Relaxed structures from a DFT study of HF adsorbed on fluorinated monoclinic HfO2(-111), with 18.3 F per nm²

They can include metastable forms and reference structures, such as a clean host or a free molecule. Learned potentials proposed many of the starting structures, and made any amorphous part.

A slab (F49HHf36O48), relaxed in r2SCAN+rVV10 with the first 48 atoms held:
134
Lattice="11.8704 0 0 -4.9449 11.0328 0 0 0 28" pbc="T T F"
F 9.338 1.95 5.002
F 3.736 5.632 5
F -1.868 9.308 5
F 6.496 1.331 5.55
F 0.893 5.012 5.549
F 7.156 8.689 5.55
F 2.478 2.905 5.79
F 8.741 6.584 5.793
F 3.136 10.257 5.793
F -0.059 2.375 5.91
F 6.208 6.051 5.912
F 0.603 9.726 5.913
F 7.902 3.656 6.112
F 2.297 7.333 6.113
F -3.308 11.009 6.113
F 10.588 0.273 6.436
F 4.982 3.952 6.436
F -0.624 7.63 6.437
O 4.238 0.622 6.831
Hf 9.644 2.478 6.787
O -1.368 4.301 6.831
Hf 4.039 6.155 6.787
O 4.898 7.978 6.832
Hf -1.566 9.832 6.787
Hf 6.326 0.195 7.047
Hf 0.721 3.875 7.045
Hf 6.986 7.552 7.046
Hf 3.796 2.488 7.232
Hf -1.809 6.166 7.234
Hf 4.457 9.844 7.234
F 8.348 0.873 7.5
F 2.743 4.551 7.499
F -2.862 8.229 7.502
Hf 0.484 0.349 7.714
Hf 6.749 4.027 7.713
Hf 1.143 7.705 7.713
F 1.806 2.053 7.871
O 5.873 2.157 7.941
F 8.072 5.729 7.873
O 0.267 5.835 7.941
F 2.467 9.407 7.875
O 6.533 9.512 7.942
O -0.677 2.062 8.205
O 5.588 5.74 8.205
O -0.017 9.419 8.206
O 8.494 3.226 8.455
O 2.889 6.904 8.455
O -2.716 10.583 8.455
O 3.811 2.911 9.185
O -1.791 6.587 9.176
O 4.473 10.276 9.166
O 6.597 0.207 9.485
O 1.012 3.89 9.511
O 7.263 7.556 9.48
O 0.213 0.256 9.818
O 6.473 3.93 9.819
O 0.877 7.601 9.818
Hf 5.498 1.979 10.119
Hf -0.118 5.656 10.109
Hf 6.168 9.328 10.086
O 4.211 0.418 10.284
Hf -0.283 2.323 10.306
O -1.399 4.098 10.253
Hf 5.979 5.992 10.295
O 4.864 7.779 10.252
Hf 0.367 9.668 10.288
Hf 8.531 3.469 10.516
O 4.023 5.363 10.539
Hf 2.936 7.156 10.486
O -1.581 9.035 10.515
Hf -2.684 10.817 10.51
O 9.646 1.687 10.551
Hf 8.35 0.136 10.709
Hf 2.768 3.783 10.746
Hf -2.851 7.48 10.73
O 1.771 1.845 11
O 8.032 5.527 10.977
O 2.424 9.207 10.981
O 7.254 1.907 11.331
O -3.976 9.251 11.33
O 1.646 5.581 11.373
O 5.081 10.204 11.627
O 4.428 2.846 11.699
O -1.153 6.54 11.665
O 6.023 6.29 12.331
O 0.384 9.87 12.343
O -0.222 2.644 12.352
O 8.902 3.729 12.611
O 3.255 7.372 12.596
O -2.344 11.01 12.583
O 3.031 10.971 12.846
F 0.125 0.093 12.906
O 2.378 3.608 12.929
F 6.429 3.755 12.942
O -3.243 7.309 12.858
Hf 1.49 1.737 13.086
Hf 7.75 5.452 13.065
F 0.81 7.391 13.111
Hf 2.136 9.125 13.076
F 5.567 1.183 13.321
F 6.148 8.598 13.307
F -0.064 5.006 13.473
Hf 2.034 5.631 13.548
Hf 5.084 10.65 13.565
Hf 4.496 3.284 13.694
Hf -1.214 6.994 13.665
Hf -3.694 9.306 13.72
Hf 7.571 1.908 13.764
O 4.058 5.198 13.801
O 9.671 1.504 13.893
Hf 4.877 7.024 14.043
O -1.642 8.887 13.967
Hf -0.746 10.67 14.023
Hf -1.387 3.347 14.052
F 3.321 1.681 14.227
F 3.915 9.146 14.35
F -2.404 5.48 14.376
F 0.387 2.194 14.698
F 6.583 5.801 14.677
F 1.025 9.558 14.687
F 8.404 3.347 14.943
F 2.737 7.036 14.884
F -2.994 10.833 14.868
F 5.957 2.788 15.004
F 6.395 10.251 15.007
F 7.524 0.713 15.241
F 7.999 8.152 15.216
F 1.718 4.7 15.283
F -0.228 6.805 15.297
H 2.796 4.044 15.748
F 4.446 0.107 15.833
F 3.668 3.544 15.768
F -1.07 3.831 15.846
F 5.167 7.472 15.847

A slab (F49HHf36O48), relaxed in r2SCAN+rVV10 with the first 48 atoms held:
134
Lattice="11.8704 0 0 -4.9449 11.0328 0 0 0 28" pbc="T T F"
F 9.338 1.95 5.002
F 3.736 5.632 5
F -1.868 9.308 5
F 6.496 1.331 5.55
F 0.893 5.012 5.549
F 7.156 8.689 5.55
F 2.478 2.905 5.79
F 8.741 6.584 5.793
F 3.136 10.257 5.793
F -0.059 2.375 5.91
F 6.208 6.051 5.912
F 0.603 9.726 5.913
F 7.902 3.656 6.112
F 2.297 7.333 6.113
F -3.308 11.009 6.113
F 10.588 0.273 6.436
F 4.982 3.952 6.436
F -0.624 7.63 6.437
O 4.238 0.622 6.831
Hf 9.644 2.478 6.787
O -1.368 4.301 6.831
Hf 4.039 6.155 6.787
O 4.898 7.978 6.832
Hf -1.566 9.832 6.787
Hf 6.326 0.195 7.047
Hf 0.721 3.875 7.045
Hf 6.986 7.552 7.046
Hf 3.796 2.488 7.232
Hf -1.809 6.166 7.234
Hf 4.457 9.844 7.234
F 8.348 0.873 7.5
F 2.743 4.551 7.499
F -2.862 8.229 7.502
Hf 0.484 0.349 7.714
Hf 6.749 4.027 7.713
Hf 1.143 7.705 7.713
F 1.806 2.053 7.871
O 5.873 2.157 7.941
F 8.072 5.729 7.873
O 0.267 5.835 7.941
F 2.467 9.407 7.875
O 6.533 9.512 7.942
O -0.677 2.062 8.205
O 5.588 5.74 8.205
O -0.017 9.419 8.206
O 8.494 3.226 8.455
O 2.889 6.904 8.455
O -2.716 10.583 8.455
O 3.812 2.91 9.171
O -1.794 6.595 9.171
O 4.471 10.267 9.176
O 6.605 0.202 9.487
O 0.998 3.88 9.475
O 7.258 7.561 9.478
O 0.211 0.251 9.817
O 6.476 3.926 9.815
O 0.87 7.605 9.815
Hf 5.506 1.971 10.09
Hf -0.104 5.65 10.088
Hf 6.163 9.328 10.093
O 4.213 0.418 10.272
Hf -0.293 2.312 10.292
O -1.395 4.097 10.252
Hf 5.971 5.989 10.296
O 4.87 7.774 10.276
Hf 0.369 9.664 10.3
O 9.632 1.684 10.534
Hf 8.531 3.472 10.51
O 4.024 5.36 10.53
Hf 2.923 7.145 10.512
O -1.579 9.039 10.535
Hf -2.68 10.824 10.514
Hf 8.345 0.128 10.726
Hf 2.737 3.808 10.713
Hf -2.869 7.486 10.716
O 1.761 1.851 10.986
O 8.018 5.535 10.979
O 2.421 9.199 10.992
O 7.25 1.903 11.342
O 1.635 5.578 11.331
O -3.967 9.258 11.335
O 4.435 2.867 11.638
O -1.178 6.537 11.64
O 5.091 10.215 11.653
O -0.255 2.574 12.343
O 5.993 6.213 12.354
O 0.392 9.892 12.355
O 2.653 0.054 12.605
O 8.943 3.772 12.586
O 3.303 7.383 12.61
F 0.166 0.063 12.937
O 2.372 3.624 12.855
F 6.447 3.718 12.946
O -3.242 7.294 12.859
F 0.824 7.393 12.944
O 3.011 10.954 12.861
Hf 1.494 1.76 13.082
Hf 7.754 5.439 13.083
Hf 2.146 9.098 13.093
F 5.486 1.206 13.305
F -0.111 4.895 13.327
F 6.157 8.553 13.306
Hf 4.449 3.284 13.574
Hf -1.168 6.96 13.579
Hf 5.105 10.641 13.588
O 9.597 1.492 13.845
Hf 7.507 1.874 13.762
Hf 1.919 5.578 13.756
Hf -3.701 9.251 13.777
Hf -1.419 3.304 14.002
O 4.003 5.147 13.985
Hf 4.854 6.973 14.039
O -1.609 8.828 13.97
Hf -0.755 10.649 14.035
F 3.246 1.835 14.378
F -2.349 5.496 14.395
F 3.918 9.168 14.375
F 0.33 2.135 14.679
F 6.605 5.797 14.694
F 0.99 9.469 14.695
F 8.321 3.367 14.884
F 2.699 7.067 14.909
F -2.891 10.743 14.908
F 5.776 2.842 15.012
F 0.15 6.547 15.025
F 6.466 10.185 14.994
F 7.372 0.727 15.25
F 1.732 4.436 15.251
F 8.028 8.088 15.258
F 4.516 0.16 15.811
F 5.168 7.492 15.824
F -1.147 3.742 15.854
F 10.153 1.281 16.639
H 10.428 2.166 16.751
